Relaxed structures from a DFT study of these cases:
- Ge on Zn's site with added H near the interface of amorphous Al2O3 on amorphous InGaZn4O7
- Ge on Zn's site near the interface of amorphous Al2O3 on amorphous InGaZn4O7

They can include metastable forms and reference structures, such as a clean host or a free molecule. Learned potentials proposed many of the starting structures, and made any amorphous part.

A periodic cell (Al52Ga11GeHIn11O155Zn43, charge +1), relaxed in r2SCAN:
274
Lattice="11 0 0 0 11 0 0 0 25.5228" pbc="T T T"
O 2.175 0.318 0.01
Al 3.615 1.352 0.037
Zn 3.554 4.381 0.039
Zn 0.54 1.309 0.211
O 5.506 3.886 0.166
O 8.552 7.759 0.189
Al 10.676 4.568 0.347
Zn 2.26 6.963 0.37
Zn 10.513 7.892 0.399
Zn 5.085 8.655 0.404
Ga 6.641 0.511 0.506
O 7.003 9.741 0.607
In 7.553 5.827 0.653
O 3.203 8.84 0.798
Zn 8.612 2.33 1.404
O 2.993 5.592 1.44
O 6.025 7.211 1.446
O 3.943 1.904 1.686
O 10.409 1.569 1.848
O 6.866 1.396 2.107
O 7.746 4.006 2.055
O 10.839 4.48 2.142
O 0.878 7.61 2.056
In 7.751 8.467 2.146
In 5.679 3.211 2.261
Zn 4.462 6.523 2.362
Zn 1.351 5.706 2.562
O 8.733 6.628 2.582
Zn 2.342 8.915 2.631
Zn 10.693 10.919 2.828
Ga 3.038 0.978 3.021
O 9.529 9.374 3.045
O 1.658 10.71 3.036
Zn 0.344 2.793 3.163
O 4.89 4.899 3.324
Zn 10.498 7.682 3.462
In 8.96 4.825 3.604
O 3.804 7.917 3.597
O 6.966 9.577 3.705
O 4.415 10.985 3.741
Zn 6.335 0.605 3.797
O 2.168 2.465 3.793
O 5.41 2.507 4.393
O 1.938 5.499 4.435
Zn 5.209 9.029 4.397
O 10.223 3.427 4.711
In 3.43 3.886 4.666
Ga 8.658 10.039 4.683
O 10.289 0.2 4.825
Zn 5.761 5.821 4.809
O 0.993 8.425 4.765
O 9.96 6.413 5.054
Zn 2.653 7.303 5.062
O 7.582 5.032 5.231
Zn 1.071 10.391 5.187
O 7.656 0.498 5.327
Zn 4.326 0.687 5.583
O 6.425 7.428 5.58
In 0.387 4.873 5.759
Zn 9.455 1.64 5.906
Ga 8.185 6.856 5.881
O 2.494 0.363 6.107
In 6.451 3.286 6.133
O 4.664 4.747 6.071
O 8.923 8.768 6.051
O 4.956 9.811 6.165
In 10.875 8.009 6.509
O 1.885 3.659 6.639
O 3.327 7.714 6.819
Zn 6.555 10.898 6.827
O 5.385 1.537 7.017
Zn 1.55 1.73 6.97
O 8.217 2.547 7.102
Zn 5.393 8.189 7.209
Zn 2.978 9.677 7.27
O 0.593 6.236 7.433
O 0.888 9.579 7.355
O 10.745 1.58 7.561
O 8.741 6.801 7.699
Zn 4.706 5.193 7.957
O 6.239 4.053 8.161
Zn 2.384 6.835 8.215
O 6.68 9.724 8.325
Zn 4.23 1.213 8.546
Zn 9.698 2.94 8.518
Ga 2.025 3.882 8.506
O 5.721 6.793 8.541
Zn 0.137 10.91 8.544
In 8.412 8.715 8.624
Zn 6.97 2.359 8.737
Zn 7.348 5.604 8.652
O 2.577 2.163 8.871
Zn 10.267 5.76 8.936
O 3.909 10.319 8.875
O 3.164 5.169 9.127
O 0.425 4.085 9.363
O 8.784 4.56 9.378
O 9.554 10.208 9.523
O 2.361 7.747 9.846
O 5.677 1.415 9.899
O 8.54 2.076 9.977
Zn 5.764 10.291 10.062
O 1.267 10.978 10.149
O 7.748 7.621 10.286
O 10.474 7.15 10.357
Zn 5.719 7.358 10.384
In 2.925 9.623 10.616
Ga 8.633 0.399 10.728
In 2.196 1.706 10.961
Ga 8.421 3.63 11.1
Ga 1.181 7.266 11.122
Zn 3.566 5.118 11.197
O 4.845 8.87 11.221
Zn 0.525 4.351 11.332
Zn 10.922 10.104 11.324
Ga 5.43 2.432 11.4
O 6.609 3.877 11.367
O 7.193 10.544 11.366
O 3.749 3.197 11.502
Ge 9.018 7.262 11.528
O 3.501 0.302 11.811
O 9.728 4.643 11.865
O 5.051 6.19 11.887
O 9.94 0.585 11.975
O 1.249 8.858 12.025
O 1.772 5.756 12.051
O 0.854 2.665 12.202
O 9.462 8.873 12.459
Zn 6.357 5.169 12.843
O 8.405 2.53 12.891
Zn 4.75 7.872 12.953
Zn 7.689 9.669 12.985
O 5.605 1.599 13.148
Ga 10.203 2.061 13.106
H 8.166 6.587 13.103
Al 4.109 0.498 13.423
Zn 0.059 8.627 13.624
Zn 9.777 5.282 13.679
O 7.907 6.075 13.938
O 3.033 7.502 13.86
Al 2.017 6.04 14.027
Ga 7.104 2.351 14.142
Zn 4.294 3.19 14.114
O 6.401 8.333 14.074
Zn 1.581 2.632 14.168
O 2.741 4.393 14.231
O 0.189 6.711 14.165
O 4.25 9.939 14.323
O 0.169 1.202 14.374
O 3.187 1.586 14.355
O 10.514 3.698 14.401
O 6.158 4.005 14.387
O 7.219 10.659 14.615
O 1.26 9.608 14.827
Al 2.873 8.881 14.942
Al 7.475 7.394 15.187
Al 5.798 9.774 15.266
Al 0.377 10.985 15.538
O 7.789 1.873 15.807
O 1.744 5.967 15.919
O 9.057 7.801 15.884
O 9.725 10.39 15.947
Al 8.157 0.174 15.995
O 4.307 5.669 16.03
Al 0.124 6.719 16.015
Al 10.745 3.766 16.119
Al 2.917 4.429 16.149
Al 5.859 4.732 16.11
O 4.574 3.221 16.199
O 1.478 3.225 16.261
O 6.725 6.35 16.326
O 5.325 0.11 16.571
O 10.083 5.407 16.59
O 3.201 8.381 16.59
O 6.449 8.845 16.662
O 7.384 4.142 17.02
Al 9.752 8.962 16.999
O 0.897 0.513 17.053
Al 4.83 1.748 17.127
O 0.344 8.179 17.056
O 9.842 2.86 17.264
Al 1.61 1.97 17.538
Al 7.955 2.519 17.55
Al 3.528 6.459 17.458
Al 8.557 5.336 17.583
O 7.75 10.979 17.735
Al 1.93 8.632 17.823
O 3.018 4.719 17.936
Al 6.409 7.42 17.855
O 3.278 1.501 17.95
Al 6.102 10.225 17.99
O 6.161 2.297 18.221
O 5.017 6.512 18.49
O 7.793 6.583 18.604
O 2.418 7.183 18.636
O 9.488 9.411 18.693
O 2.212 10.013 18.841
O 1.089 2.909 18.938
O 8.778 1.881 19.113
Al 10.196 3.05 19.121
O 9.175 4.555 19.129
O 5.957 8.792 19.06
O 5.091 0.103 19.333
Al 8.947 0.121 19.264
Al 3.328 0.311 19.26
Al 2.488 4.159 19.497
Al 5.74 3.075 19.731
O 3.938 3.096 20.106
O 6.457 4.664 20.085
O 1.122 5.278 20.08
Al 5.187 5.895 20.134
Al 10.003 8.478 20.087
Al 8.185 5.603 20.186
O 0.727 8.389 20.163
O 10.673 0.237 20.272
Al 2.012 6.945 20.346
Al 1.18 10.123 20.429
O 9.349 6.966 20.502
Al 5.026 8.624 20.577
O 7.745 10.775 20.565
O 3.554 5.565 20.66
O 2.447 0.4 20.798
Al 6.098 0.326 20.876
O 10.523 3.014 20.959
O 3.3 8.325 20.988
O 5.897 2.048 21.159
O 5.852 7.149 21.206
Al 0.555 4.352 21.436
Al 10.737 1.413 21.681
O 9.52 9.173 21.664
O 5.293 9.962 21.672
Al 4.247 2.62 21.854
O 2.173 3.746 22.054
O 8.351 5.54 22.056
O 1.817 6.633 22.155
Al 9.019 7.285 22.22
Al 8.393 10.464 22.241
O 0.951 10.05 22.368
O 9.222 1.111 22.524
Al 3.271 5.326 22.523
Al 2.345 0.304 22.589
O 3.956 1.134 22.78
O 4.706 4.077 22.816
Al 2.959 8.064 22.761
O 1.058 1.596 22.948
O 6.827 0.308 23.007
O 10.776 4.8 22.98
O 7.621 7.94 23.023
Al 5.962 7.22 23.102
O 4.199 6.825 23.176
O 10.423 7.486 23.313
O 7.542 3.368 23.404
Al 8.948 4.562 23.354
Al 10.61 9.308 23.383
Al 5.061 10.556 23.397
O 3.252 9.838 23.505
Al 7.891 1.649 23.55
Al 0.811 6.345 23.673
Al 1.629 3.247 23.778
O 8.958 9.944 23.913
Al 6.031 4.212 24
O 2.266 5.081 24.1
O 5.75 8.866 24.12
O 6.522 5.877 24.221
O 1.926 7.863 24.243
Al 7.689 8.893 24.572
O 3.018 2.731 24.744
Al 2.116 9.569 25.027
O 5.043 0.409 25.095
O 0.387 3.142 25.121
O 9.063 4.722 25.137
O 0.291 9.55 25.097
O 8.024 1.472 25.277
O 0.339 6.132 25.439

A periodic cell (Al52Ga11GeHIn11O155Zn43, charge +1), relaxed in r2SCAN:
274
Lattice="11 0 0 0 11 0 0 0 25.5228" pbc="T T T"
Al 3.627 1.355 0.013
Zn 3.573 4.394 0.024
Zn 0.552 1.326 0.148
O 5.531 3.919 0.171
O 8.552 7.742 0.179
Al 10.675 4.578 0.34
Zn 2.266 6.944 0.347
Zn 10.512 7.888 0.399
Zn 5.088 8.633 0.387
Ga 6.642 0.489 0.514
O 6.997 9.719 0.603
In 7.544 5.806 0.652
O 3.206 8.831 0.785
Zn 8.625 2.299 1.397
O 3.001 5.587 1.433
O 6.016 7.192 1.438
O 3.968 1.875 1.673
O 10.429 1.543 1.806
O 6.885 1.352 2.123
O 7.769 3.969 2.051
O 10.851 4.456 2.137
O 0.886 7.58 2.084
In 7.752 8.435 2.128
In 5.715 3.182 2.254
Zn 4.47 6.493 2.37
Zn 1.369 5.676 2.562
O 8.707 6.587 2.577
Zn 2.365 8.867 2.613
Zn 10.675 10.875 2.743
Ga 3.065 0.945 3.001
O 9.545 9.329 3.002
O 1.666 10.678 2.99
Zn 0.353 2.751 3.141
O 4.892 4.856 3.313
Zn 10.495 7.633 3.474
In 8.978 4.782 3.605
O 3.808 7.884 3.609
O 6.976 9.556 3.684
Zn 6.331 0.591 3.835
O 2.179 2.409 3.789
O 4.404 10.959 3.785
O 5.479 2.481 4.372
O 1.976 5.431 4.432
Zn 5.266 8.937 4.403
O 10.236 3.348 4.699
In 3.464 3.811 4.652
Ga 8.668 9.982 4.653
O 10.295 0.149 4.784
Zn 5.783 5.725 4.809
O 1.004 8.404 4.802
O 9.986 6.325 5.022
Zn 1.103 10.377 5.011
Zn 2.655 7.246 5.066
O 7.601 4.961 5.244
O 7.674 0.419 5.365
Zn 4.292 0.534 5.649
O 6.418 7.354 5.553
In 0.424 4.78 5.733
Zn 9.464 1.544 5.921
Ga 8.191 6.8 5.863
O 8.942 8.658 5.951
O 2.431 0.218 6.136
O 4.681 4.653 6.078
In 6.469 3.199 6.156
O 5.017 9.711 6.173
In 10.865 7.969 6.518
O 1.866 3.537 6.685
O 3.31 7.628 6.84
Zn 6.589 10.789 6.873
O 5.378 1.441 7.003
Zn 1.565 1.613 7.066
O 8.253 2.463 7.136
Zn 5.368 8.083 7.198
Zn 2.92 9.564 7.252
O 0.604 6.154 7.372
O 10.743 1.38 7.618
O 0.918 9.317 7.637
O 8.727 6.71 7.692
Zn 4.698 5.119 7.955
O 6.243 3.974 8.188
Zn 2.311 6.823 8.261
O 6.76 9.631 8.401
O 5.687 6.727 8.536
Zn 4.256 1.194 8.583
Zn 9.788 2.76 8.601
Ga 2.044 3.79 8.555
Zn 0.13 10.747 8.626
Zn 7.352 5.491 8.745
Zn 7.081 2.304 8.751
Zn 10.259 5.566 8.756
O 3.936 10.264 8.778
In 8.358 8.472 8.852
O 2.569 2.066 8.951
O 3.132 5.155 9.105
O 0.427 3.992 9.389
O 8.817 4.348 9.388
O 9.557 10.008 9.655
O 5.773 1.384 9.881
O 2.325 7.689 9.957
O 8.624 1.916 10.104
O 10.486 6.932 10.147
Zn 5.702 10.22 10.07
O 7.72 6.991 10.288
O 1.262 10.937 10.292
Zn 5.619 7.178 10.402
In 2.951 9.585 10.483
Ga 8.556 0.21 10.764
Ga 8.409 3.553 11.146
Ga 1.063 7.201 11.147
In 2.193 1.701 11.171
Zn 3.461 5.176 11.193
O 4.8 8.737 11.159
Ga 5.407 2.491 11.297
O 6.614 3.901 11.34
O 3.733 3.262 11.368
Zn 0.339 4.344 11.367
Ge 9.156 6.885 11.443
Zn 10.934 10.076 11.368
O 7.162 10.258 11.355
O 3.749 0.241 11.507
O 9.489 4.979 11.866
O 0.411 2.536 11.989
O 4.983 6.123 11.981
O 1.657 5.69 12.061
O 0.733 8.621 12.196
O 9.642 0.121 12.269
O 8.375 2.51 12.89
Zn 6.386 5.149 12.879
Zn 4.732 7.862 12.981
O 5.479 1.712 13.086
Ga 10.055 1.765 13.074
Zn 7.572 9.704 13.118
Al 4.033 0.559 13.197
O 2.744 1.692 13.414
H 8.143 6.964 13.384
O 2.962 7.604 13.819
Zn 4.177 3.213 13.896
Zn 9.707 5.374 13.879
O 7.856 6.168 13.895
Zn 10.668 8.526 13.861
Al 2.041 6.1 14.103
O 8.762 8.573 14.103
Ga 7.04 2.199 14.192
Zn 1.337 2.75 14.177
O 2.66 4.42 14.226
O 6.138 8.497 14.175
O 4.08 10.194 14.293
O 10.534 3.805 14.435
O 6.195 3.954 14.432
O 0.26 6.651 14.413
O 10.962 1.267 14.522
O 7.003 10.969 14.603
O 1.081 9.664 14.742
Al 2.738 9.054 14.84
Al 7.57 7.782 15.273
Al 5.624 9.909 15.281
Al 0.217 10.954 15.594
O 4.103 2.721 15.812
O 7.82 1.916 15.872
Al 6.152 4.97 15.981
Al 8.02 0.155 16.096
Al 3.006 4.174 16.125
O 4.439 5.314 16.115
O 2.069 6.066 16.064
O 9.587 10.305 16.067
Al 10.736 3.742 16.165
Al 0.413 6.675 16.241
O 6.56 6.663 16.2
O 1.439 3.163 16.264
O 8.989 7.442 16.525
O 3.241 8.719 16.463
O 6.71 9.086 16.593
O 5.246 0.12 16.656
O 10.401 5.37 16.791
O 7.636 4.42 16.869
O 0.879 0.457 17.067
Al 4.722 1.763 17.1
O 0.437 8.255 17.088
Al 9.77 8.896 17.145
O 9.864 2.824 17.31
Al 7.993 2.725 17.511
Al 3.493 6.205 17.452
Al 1.547 1.931 17.589
Al 8.747 5.712 17.55
Al 6.349 7.494 17.814
Al 2.082 8.73 17.771
O 7.702 0.124 17.86
O 3.228 1.529 18.032
O 6.068 2.576 18.035
O 3.037 4.521 17.955
Al 6.104 10.338 18.045
O 4.984 6.504 18.435
O 2.466 7.2 18.547
O 7.652 6.636 18.662
O 9.491 9.501 18.768
O 2.295 10.035 18.904
O 1.044 2.894 18.986
O 5.798 8.848 18.957
Al 10.157 3.148 19.15
O 9.204 4.697 19.094
O 8.687 2.032 19.178
Al 8.928 0.244 19.29
Al 3.37 0.368 19.335
O 5.154 0.249 19.383
Al 2.47 4.091 19.551
Al 5.729 3.097 19.691
O 1.129 5.31 20.034
O 6.44 4.675 20.09
Al 5.192 5.92 20.083
Al 10.014 8.546 20.131
O 3.94 3.059 20.158
Al 8.137 5.651 20.159
O 0.739 8.421 20.17
O 10.687 0.316 20.293
Al 2.022 6.973 20.285
Al 1.198 10.16 20.441
O 9.316 7.037 20.488
Al 4.995 8.649 20.549
O 3.564 5.568 20.63
O 7.774 10.799 20.601
O 2.452 0.437 20.842
Al 6.147 0.369 20.952
O 10.481 3.103 20.996
O 3.286 8.332 20.966
O 5.967 2.107 21.154
O 5.849 7.188 21.158
Al 0.527 4.45 21.427
Al 10.74 1.49 21.688
O 9.562 9.22 21.712
O 5.291 9.974 21.653
Al 4.338 2.614 21.871
O 2.126 3.811 22.028
O 8.348 5.571 22.039
O 1.807 6.643 22.126
Al 9.022 7.301 22.216
Al 8.425 10.496 22.266
O 0.969 10.067 22.399
Al 3.264 5.343 22.489
Al 2.35 0.329 22.617
O 9.238 1.148 22.555
Al 2.946 8.072 22.735
O 3.991 1.141 22.793
O 4.699 4.089 22.828
O 6.821 0.339 22.976
O 1.069 1.632 22.956
O 10.762 4.866 22.985
O 7.622 7.972 22.997
O 4.2 6.841 23.139
Al 5.962 7.243 23.064
Al 8.944 4.594 23.34
O 10.416 7.507 23.325
O 7.539 3.399 23.403
Al 10.612 9.327 23.394
Al 5.059 10.543 23.394
Al 7.883 1.682 23.548
O 3.266 9.838 23.497
Al 0.808 6.367 23.663
Al 1.642 3.283 23.758
O 8.953 9.966 23.943
Al 6.034 4.245 23.994
O 2.28 5.105 24.091
O 5.753 8.873 24.107
O 6.522 5.909 24.201
O 1.927 7.867 24.228
Al 7.692 8.887 24.568
O 3.023 2.746 24.74
Al 2.122 9.564 25.014
O 5.052 0.4 25.09
O 0.393 3.167 25.099
O 9.063 4.733 25.13
O 0.296 9.548 25.117
O 7.995 1.479 25.272
O 0.348 6.141 25.441
O 2.185 0.323 25.486

A periodic cell (Al52Ga11GeHIn11O155Zn43, charge +2, net moment 1 μB), relaxed in r2SCAN:
274
Lattice="11 0 0 0 11 0 0 0 25.5228" pbc="T T T"
Al 3.616 1.334 0.017
Zn 3.542 4.346 0.044
Zn 0.54 1.286 0.2
O 5.488 3.844 0.169
O 8.558 7.743 0.215
Al 10.672 4.545 0.349
Zn 2.272 6.923 0.356
Zn 10.516 7.864 0.416
Zn 5.086 8.629 0.422
Ga 6.633 0.48 0.522
O 7.001 9.712 0.63
In 7.557 5.811 0.671
O 3.198 8.81 0.797
Zn 8.611 2.298 1.398
O 2.998 5.564 1.443
O 6.024 7.19 1.467
O 3.941 1.879 1.673
O 10.406 1.529 1.839
O 7.737 3.969 2.045
O 6.866 1.361 2.126
O 10.84 4.442 2.147
O 0.867 7.575 2.077
In 7.742 8.439 2.179
In 5.681 3.173 2.261
Zn 4.467 6.483 2.375
Zn 1.356 5.67 2.561
O 8.716 6.585 2.599
Zn 2.336 8.869 2.618
Zn 10.65 10.884 2.821
Ga 3.049 0.952 3.003
O 1.655 10.686 3.005
O 9.522 9.326 3.099
Zn 0.349 2.748 3.158
O 4.898 4.854 3.337
Zn 10.491 7.63 3.471
In 8.961 4.765 3.59
O 3.805 7.889 3.598
Zn 6.364 0.578 3.826
O 2.172 2.416 3.81
O 6.971 9.552 3.757
O 4.414 10.961 3.754
O 5.413 2.452 4.433
O 1.955 5.461 4.436
Zn 5.175 9.044 4.374
O 10.213 3.36 4.711
In 3.444 3.846 4.676
Ga 8.674 9.985 4.75
Zn 5.787 5.77 4.809
O 1.035 8.437 4.78
O 10.313 0.145 4.858
Zn 1.156 10.413 5.039
O 9.968 6.4 5.067
Zn 2.667 7.259 5.064
O 7.601 4.951 5.24
O 7.687 0.466 5.38
Zn 4.336 0.693 5.592
O 6.47 7.361 5.599
In 0.39 4.83 5.735
Zn 9.464 1.62 5.91
Ga 8.215 6.758 5.9
O 2.493 0.312 6.127
O 4.694 4.693 6.094
In 6.47 3.255 6.168
O 8.932 8.724 6.169
O 4.965 9.783 6.18
In 10.931 8.037 6.507
O 1.873 3.619 6.664
O 3.362 7.664 6.82
Zn 6.561 10.832 6.849
Zn 1.548 1.699 6.973
O 5.421 1.496 7.059
Zn 5.39 8.101 7.148
O 8.244 2.518 7.178
Zn 3.02 9.645 7.249
O 0.634 6.219 7.403
O 10.748 1.502 7.598
O 1.001 9.394 7.605
O 8.706 6.637 7.742
Zn 4.698 5.15 7.967
O 6.242 4.011 8.241
Zn 2.372 6.867 8.23
O 6.701 9.659 8.368
Ga 2.001 3.885 8.518
Zn 0.132 10.829 8.508
Zn 4.232 1.244 8.562
Zn 9.719 2.845 8.585
O 5.694 6.772 8.562
In 8.38 8.57 8.613
Zn 6.993 2.285 8.742
Zn 7.324 5.536 8.774
Zn 10.278 5.649 8.752
O 2.578 2.172 8.904
O 3.915 10.339 8.882
O 3.145 5.167 9.144
O 0.41 4.07 9.428
O 8.824 4.475 9.521
O 9.544 10.067 9.582
O 5.697 1.414 9.94
O 2.487 7.706 9.927
Zn 5.684 10.251 10.015
O 8.576 1.982 10.103
O 1.214 0.03 10.182
O 10.567 7.045 10.237
O 7.738 7.204 10.334
Zn 5.466 7.323 10.348
In 2.881 9.671 10.584
Ga 8.541 0.251 10.714
In 2.147 1.77 10.969
Ga 8.359 3.621 11.147
Ga 1.237 7.23 11.12
Zn 3.484 5.12 11.194
O 4.771 8.866 11.247
Zn 10.885 10.06 11.19
Ge 9.155 6.939 11.307
O 7.134 10.333 11.312
Ga 5.385 2.478 11.387
O 6.575 3.916 11.439
Zn 0.31 4.433 11.395
O 3.696 3.22 11.535
O 3.491 0.35 11.744
O 4.948 6.189 11.916
O 0.548 2.636 12.041
O 9.442 5.259 11.957
O 1.059 8.812 11.996
O 1.665 5.719 12.099
O 9.679 0.167 12.195
O 9.174 8.166 12.601
O 8.518 2.683 12.88
Zn 6.354 5.311 12.861
Ga 10.141 1.776 12.982
Zn 4.626 7.872 12.965
Zn 7.465 9.53 12.972
O 5.613 1.652 13.148
Al 4.057 0.575 13.369
H 8.238 7.076 13.396
Zn 10.95 8.573 13.626
O 7.866 6.32 13.921
O 2.915 7.568 13.858
Zn 9.644 5.418 13.987
Ga 7.114 2.441 14.112
Zn 1.45 2.79 14.144
Zn 4.27 3.244 14.063
Al 1.974 6.07 14.104
O 6.211 8.326 14.108
O 3.054 1.706 14.152
O 2.736 4.448 14.252
O 0.196 6.757 14.308
O 4.159 10.047 14.284
O 0.071 1.344 14.43
O 10.668 3.935 14.42
O 6.197 4.085 14.371
O 7.152 10.576 14.613
O 1.141 9.703 14.687
Al 2.76 9.009 14.883
Al 7.31 7.549 15.339
Al 5.657 9.802 15.29
Al 0.323 0.043 15.512
O 7.778 1.858 15.744
O 8.93 7.911 15.929
O 9.699 10.443 15.943
Al 8.095 0.145 15.964
O 1.804 5.967 16.024
O 4.575 3.183 16.135
Al 5.877 4.723 16.119
O 4.32 5.643 16.093
Al 0.216 6.726 16.141
Al 10.776 3.824 16.151
Al 2.942 4.382 16.172
O 1.49 3.225 16.284
O 6.739 6.321 16.393
O 3.15 8.62 16.516
O 5.294 0.108 16.586
O 10.073 5.47 16.638
O 6.363 8.791 16.637
O 0.941 0.496 17.009
O 7.406 4.122 16.982
Al 9.738 9.013 17.002
Al 4.825 1.752 17.142
O 0.343 8.243 17.055
O 9.849 2.875 17.234
Al 7.978 2.512 17.518
Al 1.608 1.956 17.551
Al 8.514 5.362 17.596
Al 3.521 6.326 17.558
O 7.719 10.943 17.71
Al 1.962 8.704 17.799
Al 6.374 7.403 17.917
O 3.28 1.511 17.967
O 3.042 4.627 17.986
Al 6.072 10.23 18.014
O 6.168 2.309 18.202
O 5.004 6.48 18.549
O 2.419 7.214 18.595
O 7.763 6.58 18.66
O 9.487 9.412 18.707
O 2.211 10.041 18.877
O 1.072 2.877 18.956
O 8.787 1.854 19.067
Al 10.188 3.044 19.121
O 9.147 4.537 19.118
O 5.926 8.788 19.062
Al 8.949 0.105 19.276
Al 3.331 0.337 19.301
O 5.099 0.12 19.354
Al 2.494 4.112 19.574
Al 5.755 3.04 19.743
O 3.952 3.037 20.142
O 6.46 4.63 20.104
O 1.112 5.28 20.053
Al 10.003 8.457 20.093
Al 8.187 5.582 20.211
Al 5.193 5.853 20.189
O 0.728 8.388 20.163
O 10.667 0.24 20.285
Al 1.992 6.952 20.328
O 9.38 6.93 20.515
Al 1.173 10.126 20.451
Al 5.013 8.594 20.591
O 7.749 10.757 20.566
O 3.545 5.521 20.659
O 2.442 0.404 20.83
Al 6.111 0.298 20.918
O 10.492 3.025 20.96
O 3.29 8.29 20.979
O 5.936 2.029 21.177
O 5.855 7.13 21.223
Al 0.517 4.381 21.428
Al 10.728 1.423 21.686
O 9.511 9.15 21.665
O 5.284 9.93 21.678
Al 4.3 2.578 21.881
O 2.128 3.759 22.027
O 8.332 5.531 22.067
O 1.801 6.615 22.145
Al 9.019 7.274 22.229
Al 8.403 10.448 22.247
O 0.945 10.035 22.384
O 9.214 1.103 22.528
Al 3.25 5.303 22.524
Al 2.339 0.292 22.615
O 3.97 1.103 22.799
O 4.699 4.057 22.822
Al 2.948 8.039 22.759
O 1.051 1.59 22.947
O 6.822 0.282 22.991
O 10.751 4.803 22.982
O 7.621 7.918 23.044
Al 5.959 7.201 23.125
O 4.19 6.801 23.17
O 10.417 7.476 23.327
O 7.53 3.353 23.413
Al 8.93 4.552 23.366
Al 10.611 9.292 23.406
Al 5.056 10.514 23.411
O 3.25 9.807 23.503
Al 7.877 1.632 23.552
Al 0.799 6.33 23.676
Al 1.613 3.235 23.764
O 8.957 9.929 23.921
Al 6.02 4.194 24.018
O 2.255 5.061 24.096
O 5.747 8.842 24.136
O 6.51 5.858 24.243
O 1.919 7.837 24.241
Al 7.697 8.871 24.592
O 3.007 2.71 24.725
Al 2.115 9.541 25.029
O 5.043 0.376 25.101
O 0.378 3.122 25.114
O 9.058 4.707 25.146
O 0.292 9.526 25.116
O 8.002 1.444 25.278
O 0.342 6.108 25.448
O 2.177 0.298 25.503
